Relaxed structures from a DFT study of As on Ga's site at the Ga core of the 30° Shockley partial in GaAs (F-43m)

They can include metastable forms and reference structures, such as a clean host or a free molecule. Learned potentials proposed many of the starting structures, and made any amorphous part.

The defect in the dipole's cell (As289Ga287), relaxed in r2SCAN:
576
Lattice="21.4436 -19.6645 0.9696 20.3312 19.6645 -0.8532 0 0 16.0337" pbc="T T T"
As 12.493 9.396 -0.359
Ga 28.729 10.228 -0.279
As 17.193 6.129 -0.184
Ga 19.509 6.942 -0.151
Ga 26.452 6.953 -0.204
As 19.487 9.395 -0.164
As 26.429 9.397 -0.206
Ga 14.825 10.205 -0.235
Ga 21.803 10.213 -0.156
As 14.851 12.672 -0.212
As 21.916 2.853 -0.069
Ga 17.255 3.675 -0.118
Ga 24.211 3.68 -0.096
As 24.152 6.129 -0.148
As 21.807 12.665 -0.122
Ga 17.184 13.481 -0.133
Ga 24.12 13.486 -0.145
As 24.142 15.935 -0.068
Ga 15.209 0.399 0.041
Ga 22.047 0.403 0.049
As 17.239 15.941 -0.046
Ga 19.573 16.775 -0.019
As 12.965 -0.467 0.125
Ga 26.86 -2.863 0.24
Ga 12.99 -2.927 0.272
As 29.297 -6.941 0.403
As 31.634 -3.594 0.378
Ga 10.739 -6.302 0.453
Ga 31.624 -6.092 0.494
As 10.758 -3.9 0.466
As 8.4 -7.007 0.603
Ga 6.115 -2.896 0.74
Ga 33.987 -2.872 0.817
As 32.121 0.68 0.817
As 6.154 -0.433 0.939
Ga 3.912 0.426 0.987
As 41.172 -0.424 1.107
Ga 38.9 0.425 1.167
As 4.226 2.873 1.221
As 34.276 -0.388 1.263
Ga 6.602 3.65 1.317
As 6.645 6.119 1.393
Ga 34.561 3.757 1.452
As 34.529 6.191 1.518
Ga 8.989 6.909 1.569
Ga 11.327 10.235 1.619
As 11.43 2.788 1.695
As 32.236 2.988 1.655
As 13.689 6.118 1.723
Ga 29.909 6.994 1.681
As 29.902 9.427 1.703
As 9.585 -0.639 1.829
Ga 13.742 3.655 1.801
Ga 27.659 3.701 1.827
As 27.62 6.146 1.796
Ga 16.012 6.938 1.805
As 15.998 9.398 1.782
As 22.963 9.396 1.844
Ga 18.322 10.209 1.837
Ga 25.271 10.215 1.807
As 25.27 12.66 1.839
As 18.44 2.857 1.908
As 25.379 2.859 1.917
Ga 20.743 3.676 1.92
As 20.68 6.128 1.862
Ga 22.987 6.947 1.853
As 18.337 12.666 1.871
Ga 20.658 13.486 1.892
As 30.194 -0.357 2.001
Ga 25.53 0.411 2.031
As 20.7 15.94 1.973
Ga 23.018 16.775 1.96
As 16.329 -0.424 2.075
As 23.235 -0.419 2.065
Ga 11.784 0.366 2.08
Ga 18.605 0.407 2.052
As 18.731 -16.779 2.206
Ga 21.055 -15.951 2.181
As 21.052 -3.685 2.192
Ga 16.425 -2.876 2.198
Ga 23.362 -2.871 2.198
As 21.114 -13.496 2.253
Ga 16.514 -12.665 2.3
Ga 23.441 -12.682 2.271
As 16.508 -10.22 2.327
As 23.461 -10.222 2.295
Ga 18.821 -9.404 2.288
Ga 25.791 -9.415 2.348
As 18.797 -6.953 2.27
As 25.786 -6.947 2.314
Ga 14.174 -6.167 2.33
Ga 21.109 -6.138 2.258
As 14.142 -3.72 2.277
As 28.084 -3.647 2.288
Ga 30.427 -2.834 2.335
Ga 11.894 -9.464 2.442
Ga 28.115 -6.126 2.382
Ga 9.586 -3.032 2.428
As 30.45 -10.271 2.49
As 11.892 -7.042 2.451
As 32.789 -6.944 2.537
Ga 7.246 -6.184 2.625
Ga 35.128 -6.161 2.748
As 7.259 -3.748 2.693
As 35.175 -3.685 2.828
Ga 37.533 -2.887 2.932
Ga 7.491 0.342 2.906
As 2.777 -0.426 2.966
Ga 0.515 0.422 3.026
As 37.704 -0.42 3.147
Ga 35.454 0.494 3.279
As 7.814 2.786 3.308
As 35.624 2.931 3.466
Ga 10.19 3.558 3.641
As 10.168 6.054 3.6
Ga 33.393 6.991 3.555
Ga 31.048 3.756 3.71
As 31.082 6.19 3.664
Ga 12.491 6.917 3.702
As 12.494 9.398 3.65
Ga 28.737 10.237 3.718
As 14.944 2.848 3.843
As 17.194 6.128 3.824
Ga 26.453 6.962 3.805
As 19.49 9.396 3.843
As 26.434 9.406 3.799
Ga 14.822 10.215 3.772
As 14.842 12.686 3.798
As 21.915 2.855 3.936
As 28.796 2.899 3.862
Ga 17.253 3.673 3.89
Ga 24.208 3.683 3.912
As 24.154 6.132 3.858
Ga 19.509 6.942 3.858
Ga 21.805 10.215 3.851
As 21.814 12.667 3.884
Ga 17.177 13.488 3.875
Ga 24.128 13.493 3.858
As 24.168 15.941 3.928
Ga 15.135 0.398 4.043
Ga 22.054 0.404 4.05
Ga 28.992 0.471 4.017
As 17.226 15.948 3.963
Ga 19.562 16.776 3.992
As 12.866 -0.442 4.13
As 19.765 -0.416 4.069
As 26.714 -0.415 4.056
As 22.185 -16.784 4.178
Ga 24.528 -15.961 4.201
Ga 17.618 -15.936 4.234
As 17.581 -3.69 4.213
As 24.549 -3.684 4.225
Ga 19.879 -2.868 4.184
As 17.649 -13.486 4.297
As 24.591 -13.503 4.277
Ga 19.968 -12.672 4.266
As 19.976 -10.218 4.292
Ga 15.354 -9.409 4.344
Ga 22.296 -9.406 4.294
As 15.331 -6.964 4.334
As 22.279 -6.95 4.273
Ga 17.633 -6.14 4.274
Ga 24.6 -6.143 4.302
Ga 12.959 -2.897 4.26
Ga 26.868 -2.868 4.262
Ga 26.934 -12.715 4.36
As 13.05 -10.243 4.434
As 26.956 -10.244 4.365
As 29.294 -6.947 4.417
Ga 10.72 -6.204 4.441
As 10.7 -3.779 4.447
As 31.645 -3.612 4.424
Ga 29.287 -9.429 4.469
Ga 31.624 -6.109 4.512
As 8.404 -6.992 4.603
Ga 6.146 -2.871 4.734
Ga 34.005 -2.892 4.844
As 6.264 -0.423 4.907
Ga 3.997 0.404 4.946
As 41.125 -0.423 5.126
As 34.272 -0.43 5.226
Ga 38.846 0.422 5.19
As 4.245 2.86 5.219
Ga 6.629 3.609 5.318
As 6.657 6.093 5.393
Ga 34.545 3.797 5.51
As 34.538 6.222 5.553
Ga 8.994 6.901 5.57
Ga 11.327 10.233 5.63
As 9.44 -0.583 5.681
Ga 32.21 0.664 5.662
As 11.423 2.776 5.713
As 32.232 3.04 5.712
As 13.688 6.117 5.732
Ga 29.91 6.996 5.693
As 29.901 9.432 5.701
Ga 13.726 3.65 5.811
As 27.615 6.158 5.805
Ga 16.009 6.939 5.811
As 15.999 9.4 5.787
Ga 18.323 10.211 5.843
Ga 25.272 10.22 5.814
As 25.273 12.665 5.844
As 18.436 2.857 5.917
As 25.363 2.861 5.926
Ga 20.74 3.675 5.929
Ga 27.637 3.717 5.871
As 20.68 6.127 5.87
Ga 22.988 6.947 5.862
As 22.964 9.397 5.851
As 18.341 12.669 5.873
Ga 20.663 13.489 5.895
Ga 25.502 0.411 6.038
As 20.713 15.943 5.972
Ga 23.036 16.779 5.954
As 16.294 -0.418 6.07
As 23.213 -0.421 6.068
As 30.131 -0.415 6.071
Ga 11.611 0.322 6.108
Ga 18.581 0.406 6.051
As 18.722 -16.783 6.224
Ga 21.048 -15.954 6.193
As 21.046 -3.684 6.204
Ga 16.401 -2.869 6.204
Ga 23.355 -2.872 6.207
As 21.109 -13.499 6.264
Ga 23.436 -12.684 6.281
Ga 16.52 -12.649 6.321
As 16.51 -10.207 6.345
As 23.456 -10.226 6.303
Ga 18.822 -9.397 6.301
As 25.776 -6.96 6.323
As 18.794 -6.947 6.284
Ga 14.159 -6.143 6.336
Ga 21.106 -6.137 6.269
As 14.112 -3.696 6.277
As 28.065 -3.678 6.308
Ga 11.882 -9.426 6.445
Ga 25.785 -9.423 6.355
As 11.867 -6.994 6.441
Ga 28.101 -6.147 6.397
Ga 30.4 -2.876 6.375
As 30.451 -10.277 6.497
Ga 9.544 -2.865 6.451
As 32.789 -6.949 6.555
Ga 7.246 -6.167 6.627
As 7.26 -3.737 6.699
Ga 35.125 -6.157 6.77
As 35.167 -3.686 6.868
Ga 37.523 -2.884 6.948
As 2.825 -0.421 6.936
Ga 7.611 0.316 6.99
Ga 0.553 0.418 7.007
As 37.672 -0.419 7.18
Ga 35.395 0.463 7.329
As 7.811 2.788 7.339
As 35.608 2.912 7.491
Ga 10.174 3.572 7.639
As 10.169 6.064 7.609
Ga 33.375 7.022 7.581
As 31.063 6.223 7.69
Ga 12.492 6.921 7.709
As 12.497 9.399 7.66
Ga 28.733 10.248 7.719
Ga 31.036 3.795 7.752
As 17.192 6.129 7.832
Ga 26.451 6.965 7.821
As 26.432 9.41 7.808
Ga 14.827 10.211 7.78
As 14.853 12.677 7.804
As 14.935 2.848 7.851
As 21.909 2.854 7.948
As 28.789 2.897 7.867
Ga 17.244 3.673 7.899
Ga 24.204 3.681 7.929
As 24.152 6.132 7.867
Ga 19.508 6.942 7.866
As 19.489 9.397 7.85
Ga 21.805 10.216 7.859
As 21.814 12.669 7.891
Ga 17.186 13.486 7.879
Ga 24.128 13.496 7.862
As 24.165 15.945 7.936
Ga 28.905 0.457 8.022
As 17.246 15.944 7.962
Ga 19.582 16.776 7.993
As 12.832 -0.429 8.133
As 19.733 -0.415 8.079
As 26.647 -0.422 8.059
Ga 15.103 0.396 8.051
Ga 22.03 0.403 8.059
As 22.196 -16.786 8.178
Ga 24.538 -15.966 8.194
Ga 17.597 -15.945 8.248
As 17.56 -3.681 8.222
As 24.535 -3.694 8.232
Ga 19.862 -2.866 8.193
As 17.647 -13.493 8.31
As 24.595 -13.508 8.279
Ga 19.964 -12.678 8.277
As 19.975 -10.224 8.3
Ga 22.293 -9.413 8.303
As 22.274 -6.958 8.281
As 15.314 -6.946 8.343
Ga 24.592 -6.15 8.31
Ga 17.621 -6.131 8.285
Ga 12.934 -2.876 8.275
Ga 26.847 -2.872 8.273
Ga 26.939 -12.721 8.352
As 13.034 -10.204 8.447
As 26.957 -10.249 8.368
Ga 15.344 -9.392 8.356
As 29.293 -6.953 8.428
Ga 10.706 -6.163 8.447
As 10.669 -3.739 8.446
As 31.645 -3.612 8.446
Ga 29.287 -9.433 8.475
Ga 31.62 -6.101 8.525
As 8.4 -6.983 8.603
Ga 6.143 -2.872 8.738
Ga 34.001 -2.813 8.872
As 6.257 -0.418 8.923
Ga 3.994 0.411 8.95
As 41.185 -0.424 9.119
Ga 38.905 0.418 9.174
As 4.243 2.867 9.224
As 34.139 -0.363 9.28
Ga 6.617 3.644 9.31
As 6.651 6.117 9.4
Ga 34.487 3.77 9.528
As 34.533 6.203 9.553
Ga 8.993 6.908 9.576
Ga 11.329 10.235 9.639
As 11.415 2.785 9.716
As 32.189 3.009 9.711
As 13.687 6.118 9.741
Ga 29.895 7.034 9.703
As 29.89 9.464 9.711
As 9.427 -0.559 9.797
Ga 13.719 3.653 9.817
As 27.615 6.155 9.816
Ga 16.009 6.938 9.82
As 16 9.399 9.797
Ga 25.27 10.22 9.823
As 18.427 2.855 9.926
As 25.369 2.862 9.938
Ga 20.734 3.671 9.94
Ga 27.654 3.705 9.895
As 20.677 6.124 9.879
Ga 22.986 6.945 9.872
As 22.962 9.395 9.859
Ga 18.325 10.212 9.852
As 18.344 12.67 9.884
As 25.268 12.665 9.852
Ga 20.667 13.492 9.905
As 30.033 -0.412 10.004
Ga 25.48 0.411 10.049
As 20.719 15.947 9.986
Ga 23.045 16.781 9.966
As 16.247 -0.413 10.099
As 23.199 -0.424 10.074
Ga 11.603 0.338 10.126
Ga 18.549 0.404 10.071
As 18.732 -16.786 10.224
Ga 21.055 -15.959 10.194
As 21.041 -3.688 10.206
Ga 16.385 -2.862 10.219
Ga 23.347 -2.875 10.214
As 21.115 -13.504 10.27
Ga 16.509 -12.655 10.327
Ga 23.441 -12.691 10.285
As 16.509 -10.211 10.345
As 23.456 -10.233 10.31
Ga 18.82 -9.401 10.305
As 18.793 -6.951 10.285
As 25.769 -6.969 10.329
Ga 21.103 -6.14 10.275
As 14.09 -3.682 10.293
As 28.044 -3.69 10.313
Ga 25.783 -9.429 10.358
Ga 28.09 -6.151 10.403
Ga 14.146 -6.128 10.351
Ga 30.356 -2.834 10.354
Ga 32.156 0.667 10.397
As 30.453 -10.273 10.507
Ga 11.868 -9.384 10.464
As 11.841 -6.94 10.467
Ga 9.527 -2.853 10.469
As 32.794 -6.948 10.561
Ga 7.242 -6.177 10.632
As 7.257 -3.747 10.703
Ga 35.133 -6.158 10.767
As 35.19 -3.695 10.85
Ga 37.547 -2.893 10.946
As 2.862 -0.419 10.967
Ga 0.576 0.416 11.032
Ga 7.561 0.372 10.965
As 37.768 -0.437 11.158
Ga 35.494 0.376 11.251
As 7.782 2.824 11.34
As 35.619 2.86 11.468
Ga 10.155 3.573 11.633
As 10.165 6.065 11.621
Ga 33.376 7.02 11.567
Ga 31.073 3.866 11.721
As 31.05 6.277 11.696
Ga 12.49 6.917 11.718
As 12.496 9.397 11.669
Ga 28.733 10.249 11.738
As 17.187 6.123 11.842
Ga 26.454 6.966 11.826
As 26.431 9.411 11.818
Ga 14.826 10.211 11.789
As 14.851 12.678 11.813
As 14.923 2.843 11.861
As 28.836 2.87 11.868
Ga 17.24 3.665 11.911
Ga 24.208 3.681 11.936
As 24.154 6.132 11.876
Ga 19.505 6.939 11.876
As 19.488 9.395 11.86
Ga 21.805 10.215 11.868
As 21.816 12.67 11.901
Ga 17.184 13.483 11.891
Ga 24.132 13.494 11.875
Ga 28.884 0.391 12.007
As 21.913 2.855 11.956
As 17.243 15.94 11.976
As 24.172 15.948 11.954
Ga 19.576 16.774 12.004
As 19.753 -0.418 12.073
As 26.613 -0.425 12.078
Ga 15.051 0.393 12.099
Ga 22.042 0.404 12.066
As 22.198 -16.787 12.187
Ga 17.586 -15.955 12.242
Ga 24.537 -15.967 12.201
As 17.572 -3.687 12.218
As 24.527 -3.7 12.239
Ga 19.871 -2.869 12.197
As 12.741 -0.435 12.201
As 17.649 -13.501 12.309
As 24.596 -13.508 12.29
Ga 19.964 -12.682 12.28
As 19.974 -10.228 12.305
Ga 22.292 -9.416 12.309
As 15.326 -6.953 12.337
As 22.271 -6.961 12.287
Ga 24.589 -6.155 12.316
Ga 17.63 -6.135 12.286
Ga 12.928 -2.877 12.309
Ga 26.835 -2.871 12.275
Ga 26.934 -12.705 12.359
As 13.046 -10.213 12.432
As 26.956 -10.237 12.377
Ga 15.352 -9.395 12.356
As 29.297 -6.945 12.431
As 31.655 -3.592 12.419
Ga 29.289 -9.425 12.483
Ga 10.678 -6.12 12.493
Ga 31.624 -6.082 12.52
As 10.629 -3.664 12.507
As 8.389 -6.98 12.623
Ga 6.164 -2.904 12.751
Ga 34.033 -2.851 12.852
As 6.34 -0.442 12.932
Ga 32.226 0.657 12.89
Ga 4.048 0.412 12.986
As 41.173 -0.425 13.131
Ga 38.896 0.419 13.187
As 4.246 2.872 13.237
As 34.351 -0.431 13.274
Ga 6.602 3.676 13.318
As 6.647 6.138 13.41
Ga 34.51 3.767 13.48
As 34.542 6.201 13.541
Ga 8.992 6.916 13.586
Ga 11.328 10.241 13.645
As 11.379 2.771 13.734
As 32.227 2.985 13.663
Ga 29.893 7.03 13.717
As 29.892 9.456 13.73
Ga 13.713 3.631 13.831
As 13.675 6.101 13.752
As 27.616 6.148 13.821
Ga 16.002 6.927 13.83
As 15.995 9.39 13.805
Ga 25.268 10.211 13.834
As 18.437 2.855 13.933
As 25.378 2.862 13.945
Ga 20.741 3.673 13.947
Ga 27.667 3.696 13.853
As 20.679 6.125 13.887
Ga 22.987 6.944 13.879
As 22.96 9.393 13.869
Ga 18.321 10.206 13.861
As 18.34 12.664 13.894
As 25.261 12.655 13.869
Ga 20.663 13.487 13.914
As 30.21 -0.353 13.967
As 20.711 15.943 13.994
Ga 23.033 16.78 13.978
As 16.313 -0.426 14.07
As 23.202 -0.423 14.094
Ga 18.595 0.405 14.061
Ga 25.483 0.412 14.068
As 18.731 -16.785 14.225
Ga 21.053 -15.957 14.201
As 21.046 -3.688 14.215
Ga 16.413 -2.876 14.219
Ga 23.352 -2.874 14.223
As 21.114 -13.501 14.277
Ga 16.515 -12.656 14.323
Ga 23.44 -12.685 14.293
As 16.513 -10.212 14.349
As 23.458 -10.227 14.319
Ga 18.823 -9.401 14.312
As 18.796 -6.952 14.292
As 25.778 -6.958 14.337
Ga 21.106 -6.14 14.283
As 14.125 -3.712 14.285
As 28.066 -3.668 14.308
Ga 30.377 -2.787 14.318
Ga 11.616 0.357 14.269
Ga 11.882 -9.432 14.447
Ga 25.786 -9.421 14.369
As 11.872 -7.002 14.437
Ga 14.167 -6.157 14.35
Ga 28.102 -6.134 14.404
As 30.452 -10.266 14.515
As 32.792 -6.941 14.562
Ga 9.534 -3.004 14.632
Ga 7.237 -6.203 14.657
As 7.23 -3.77 14.744
Ga 35.133 -6.164 14.782
As 35.187 -3.697 14.864
Ga 37.543 -2.892 14.96
As 2.837 -0.418 14.961
Ga 0.558 0.42 15.027
Ga 7.339 0.406 15.03
As 37.751 -0.432 15.19
As 9.521 -0.624 15.302
Ga 35.486 0.424 15.278
As 7.757 2.835 15.342
As 35.628 2.887 15.453
As 10.156 6.065 15.631
Ga 33.387 7.004 15.559
Ga 10.152 3.576 15.664
Ga 31.081 3.794 15.679
As 31.072 6.222 15.69
Ga 12.486 6.915 15.728
As 14.948 2.842 15.867
As 28.831 2.887 15.866
Ga 28.977 0.435 15.953
As 19.757 -0.417 16.09
As 26.693 -0.414 16.071
As 22.192 -16.784 16.197
Ga 24.532 -15.963 16.216
Ga 17.606 -15.948 16.248
As 17.58 -3.691 16.23
As 24.546 -3.688 16.249
Ga 19.878 -2.868 16.207
As 17.65 -13.495 16.315
As 24.594 -13.504 16.298
Ga 19.967 -12.677 16.289
As 19.977 -10.223 16.314
Ga 22.296 -9.409 16.319
As 15.331 -6.964 16.349
As 22.279 -6.954 16.296
Ga 17.634 -6.14 16.296
Ga 24.599 -6.145 16.325
Ga 26.933 -12.706 16.379
As 13.047 -10.228 16.44
As 26.956 -10.236 16.39
Ga 15.354 -9.408 16.363
Ga 29.288 -9.423 16.493
